Relaxed structures from a DFT study of one Pd atom on free-standing monolayer 1H-MoSe2 with a vacancy of one Mo and all its six Se neighbours

They can include metastable forms and reference structures, such as a clean host or a free molecule. Learned potentials proposed many of the starting structures, and made any amorphous part.

A slab (Mo26PdSe48), relaxed in r2SCAN+rVV10:
75
Lattice="14.8664 8.5831 0 -14.8664 8.5831 0 0 0 17" pbc="T T F"
Se -1.567 4.645 6.843
Se -8.362 4.827 6.843
Se -4.99 4.787 6.794
Se 1.598 4.779 6.808
Se 8.219 4.764 6.839
Se -3.318 7.598 6.84
Se 10.06 7.618 6.843
Se -10.086 7.715 6.846
Se -6.682 7.657 6.828
Se -0.016 7.665 6.84
Se 3.282 7.665 6.839
Se 6.628 7.657 6.84
Se -8.357 10.506 6.841
Se -4.997 10.49 6.839
Se -1.669 10.534 6.85
Se 4.894 10.541 6.828
Se 8.226 10.511 6.793
Se 1.589 10.566 6.841
Se -3.341 13.391 6.807
Se 3.142 13.46 6.846
Se 3.03 1.873 6.869
Se 4.909 4.761 6.85
Se -0.107 13.605 6.868
Se -3.013 1.74 7.399
Mo -4.986 2.878 8.371
Mo 4.854 2.856 8.508
Mo 1.393 3.011 8.521
Mo -6.661 5.748 8.474
Mo -3.306 5.653 8.47
Mo 3.276 5.747 8.495
Mo 6.58 5.733 8.492
Mo -10.049 5.801 8.489
Mo 0.008 5.762 8.512
Mo -11.742 8.609 8.506
Mo -8.349 8.607 8.493
Mo -4.999 8.571 8.484
Mo -1.675 8.601 8.492
Mo 1.625 8.642 8.495
Mo 4.944 8.626 8.484
Mo 8.318 8.62 8.47
Mo -6.672 11.438 8.495
Mo -3.34 11.454 8.494
Mo -0.047 11.533 8.507
Mo 3.238 11.509 8.493
Mo 6.558 11.476 8.474
Mo -4.987 14.278 8.511
Mo 1.539 14.446 8.505
Mo -1.911 14.454 8.519
Mo -1.054 2.951 8.611
Mo 11.786 8.018 8.609
Pd -14.218 8.21 8.563
Se -1.184 0.686 9.769
Se -4.968 4.712 10.09
Se -8.346 4.818 10.118
Se 4.915 4.775 10.145
Se -6.671 7.639 10.139
Se -3.33 7.585 10.122
Se -10.078 7.71 10.145
Se 3.292 7.671 10.144
Se 6.633 7.674 10.122
Se -4.998 10.48 10.143
Se -1.678 10.521 10.144
Se 4.915 10.54 10.139
Se 8.302 10.53 10.09
Se 3.15 13.455 10.144
Se 3.056 1.895 10.161
Se -1.599 4.696 10.207
Se 1.617 4.804 10.206
Se 8.203 4.756 10.157
Se 10.002 7.62 10.205
Se -0.018 7.684 10.157
Se -8.346 10.5 10.152
Se 1.599 10.561 10.152
Se -3.352 13.364 10.205
Se -0.114 13.572 10.16

A slab (Mo26PdSe48), relaxed in r2SCAN+rVV10:
75
Lattice="14.8664 8.5831 0 -14.8664 8.5831 0 0 0 17" pbc="T T F"
Se -8.267 4.774 6.848
Se 8.265 4.774 6.848
Se -10.014 7.642 6.836
Se 10.012 7.642 6.836
Se -3.242 13.45 6.84
Se 3.24 13.45 6.84
Se -1.624 4.597 6.869
Se 1.622 4.596 6.869
Se -4.924 4.718 6.853
Se 4.922 4.718 6.853
Se -6.618 7.625 6.851
Se -3.284 7.607 6.853
Se -0.001 7.58 6.856
Se 3.282 7.606 6.853
Se 6.616 7.625 6.851
Se -11.757 10.306 6.863
Se 11.755 10.307 6.864
Se -8.301 10.485 6.856
Se -4.938 10.507 6.852
Se 4.936 10.507 6.852
Se 8.299 10.485 6.855
Se -1.612 10.556 6.863
Se 1.61 10.556 6.863
Se -0.001 13.76 6.909
Pd -0.002 0.541 8.5
Mo -1.513 2.662 8.5
Mo 1.511 2.661 8.5
Mo -0.001 5.621 8.5
Mo -9.938 5.749 8.5
Mo -6.595 5.702 8.5
Mo -3.277 5.668 8.5
Mo 3.275 5.667 8.5
Mo 6.593 5.702 8.5
Mo 9.936 5.75 8.5
Mo -11.731 8.36 8.5
Mo 11.729 8.36 8.5
Mo -8.297 8.579 8.5
Mo -4.947 8.58 8.5
Mo -1.635 8.59 8.5
Mo 1.633 8.589 8.5
Mo 4.945 8.579 8.5
Mo 8.296 8.58 8.5
Mo -9.992 11.383 8.5
Mo -6.618 11.446 8.5
Mo 6.616 11.445 8.5
Mo 9.99 11.383 8.5
Mo -3.276 11.492 8.5
Mo 3.274 11.492 8.5
Mo -0.001 11.607 8.5
Mo -1.803 14.614 8.5
Mo 1.801 14.614 8.5
Se -1.624 4.597 10.131
Se 1.622 4.596 10.131
Se -4.923 4.718 10.147
Se 4.922 4.717 10.147
Se -6.618 7.625 10.149
Se -3.283 7.607 10.147
Se -0.001 7.58 10.143
Se 3.281 7.607 10.147
Se 6.616 7.625 10.149
Se -11.757 10.306 10.136
Se 11.755 10.307 10.136
Se -8.301 10.485 10.144
Se -4.938 10.507 10.148
Se 4.936 10.507 10.148
Se 8.299 10.485 10.144
Se -1.612 10.556 10.136
Se 1.61 10.556 10.136
Se -0.001 13.76 10.091
Se -8.267 4.774 10.152
Se 8.265 4.774 10.152
Se -10.014 7.642 10.164
Se 10.012 7.642 10.164
Se -3.242 13.45 10.16
Se 3.24 13.45 10.16

A slab (Mo26Se48), relaxed in r2SCAN+rVV10:
74
Lattice="14.8664 8.5831 0 -14.8664 8.5831 0 0 0 17" pbc="T T F"
Se -1.625 4.64 6.818
Se -5.004 4.767 6.811
Se 1.518 4.76 6.823
Se -10.038 7.641 6.824
Se 9.903 7.634 6.784
Se 8.188 10.506 6.811
Se 3.192 13.462 6.839
Se 2.917 1.749 6.915
Se 4.822 4.73 6.877
Se 8.171 4.784 6.877
Se -3.351 7.622 6.88
Se 6.522 7.642 6.87
Se -6.682 7.666 6.865
Se -0.085 7.665 6.882
Se 3.197 7.654 6.872
Se -8.412 10.51 6.883
Se -5.014 10.547 6.89
Se 4.845 10.536 6.868
Se -1.71 10.598 6.888
Se 1.528 10.595 6.892
Se 6.539 13.374 6.862
Se -3.337 13.498 6.852
Se -0.066 13.74 6.962
Se 11.704 10.394 7.064
Mo 9.847 11.437 8.406
Mo 4.747 2.814 8.516
Mo -1.264 2.855 8.484
Mo 1.251 2.955 8.481
Mo -3.335 5.634 8.489
Mo -6.653 5.738 8.504
Mo -0.089 5.717 8.53
Mo 3.188 5.719 8.517
Mo 6.501 5.72 8.521
Mo 9.839 5.778 8.533
Mo -11.699 8.327 8.507
Mo 11.538 8.278 8.479
Mo -8.369 8.594 8.519
Mo -5.017 8.602 8.522
Mo -1.723 8.639 8.531
Mo 1.558 8.641 8.532
Mo 4.858 8.615 8.518
Mo 8.236 8.616 8.485
Mo -6.716 11.464 8.53
Mo 3.203 11.535 8.526
Mo 6.541 11.456 8.507
Mo -3.353 11.561 8.535
Mo -0.097 11.605 8.536
Mo 4.87 14.342 8.517
Mo 1.782 14.564 8.526
Mo -1.952 14.659 8.527
Se 13.995 8.68 8.602
Se 2.884 1.741 10.094
Se -4.981 4.697 10.122
Se -3.36 7.585 10.149
Se 6.548 7.664 10.146
Se 8.26 10.509 10.128
Se -0.071 13.731 10.102
Se -1.68 4.565 10.182
Se 1.513 4.718 10.193
Se 4.819 4.729 10.162
Se 8.163 4.793 10.181
Se -10.048 7.644 10.203
Se -6.682 7.648 10.166
Se 3.207 7.645 10.175
Se -0.089 7.659 10.183
Se 9.928 7.714 10.211
Se -8.424 10.504 10.163
Se -5.019 10.537 10.17
Se 4.866 10.536 10.166
Se -1.711 10.593 10.182
Se 1.538 10.596 10.171
Se 6.552 13.369 10.156
Se -3.34 13.512 10.216
Se 3.2 13.464 10.209
